Relaxed crystal structures

ThFeSi (I41md), relaxed in r2SCAN:
{"group": "I4_1md", "cell": {"a": 4.149, "c": 14.151}, "sites": [["Th", "4a", 0, 0, 0], ["Fe", "4a", 0, 0, 0.5893], ["Si", "4a", 0, 0, 0.4197]]}

FeNiSi (P63/mmc), relaxed in r2SCAN:
{"group": "P6_3/mmc", "cell": {"a": 3.952, "c": 4.952}, "sites": [["Fe", "2a", 0, 0, 0], ["Ni", "2d", "1/3", "2/3", 0.75], ["Si", "2c", "1/3", "2/3", 0.25]]}

FePtSi2 (Pmn21), relaxed in r2SCAN:
{"group": "Pmn2_1", "cell": {"a": 3.352, "b": 5.384, "c": 6.02}, "sites": [["Fe", "2a", 0, 0.7556, 0.19], ["Pt", "2a", 0, 0.2567, 0.3], ["Si", "2a", 0, 0.9285, 0.5604], ["Si", "2a", 0, 0.424, 0.919]]}

FePtSi (Pnma), relaxed in r2SCAN:
{"group": "Pnma", "cell": {"a": 6.001, "b": 3.799, "c": 7.229}, "sites": [["Fe", "4c", 0.0348, 0.25, 0.6733], ["Pt", "4c", 0.1524, 0.25, 0.0667], ["Si", "4c", 0.7425, 0.25, 0.118]]}

WFeSi (Pnma), relaxed in r2SCAN:
{"group": "Pnma", "cell": {"a": 6.239, "b": 3.398, "c": 7.278}, "sites": [["W", "4c", 0.0315, 0.25, 0.6635], ["Fe", "4c", 0.1389, 0.25, 0.0625], ["Si", "4c", 0.7679, 0.25, 0.1342]]}

WFeSi (Ama2), relaxed in r2SCAN:
{"group": "Ama2", "cell": {"a": 7.756, "b": 8.073, "c": 4.693}, "sites": [["W", "8c", 0.0641, 0.3349, 0], ["Fe", "4b", 0.25, 0.0867, 0.7587], ["Fe", "4b", 0.25, 0.8367, 0.0151], ["Si", "4a", 0, 0, -0.0118], ["Si", "4b", 0.25, 0.0925, 0.271]]}

ReFeSi (Ama2), relaxed in r2SCAN:
{"group": "Ama2", "cell": {"a": 7.67, "b": 8.013, "c": 4.636}, "sites": [["Re", "8c", 0.0624, 0.3323, 0], ["Fe", "4b", 0.25, 0.088, 0.7592], ["Fe", "4b", 0.25, 0.8379, 0.0155], ["Si", "4a", 0, 0, -0.0212], ["Si", "4b", 0.25, 0.0916, 0.272]]}

TaFeSi (Ama2), relaxed in r2SCAN:
{"group": "Ama2", "cell": {"a": 7.945, "b": 8.234, "c": 4.78}, "sites": [["Ta", "8c", 0.0631, 0.3344, 0], ["Fe", "4b", 0.25, 0.0859, 0.7576], ["Fe", "4b", 0.25, 0.8354, 0.0062], ["Si", "4a", 0, 0, -0.0076], ["Si", "4b", 0.25, 0.0904, 0.2693]]}

MoFeSi (Ama2), relaxed in r2SCAN:
{"group": "Ama2", "cell": {"a": 7.787, "b": 8.073, "c": 4.702}, "sites": [["Mo", "8c", 0.0644, 0.3352, 0], ["Fe", "4b", 0.25, 0.0871, 0.7585], ["Fe", "4b", 0.25, 0.8365, 0.0153], ["Si", "4a", 0, 0, -0.0122], ["Si", "4b", 0.25, 0.0924, 0.2708]]}
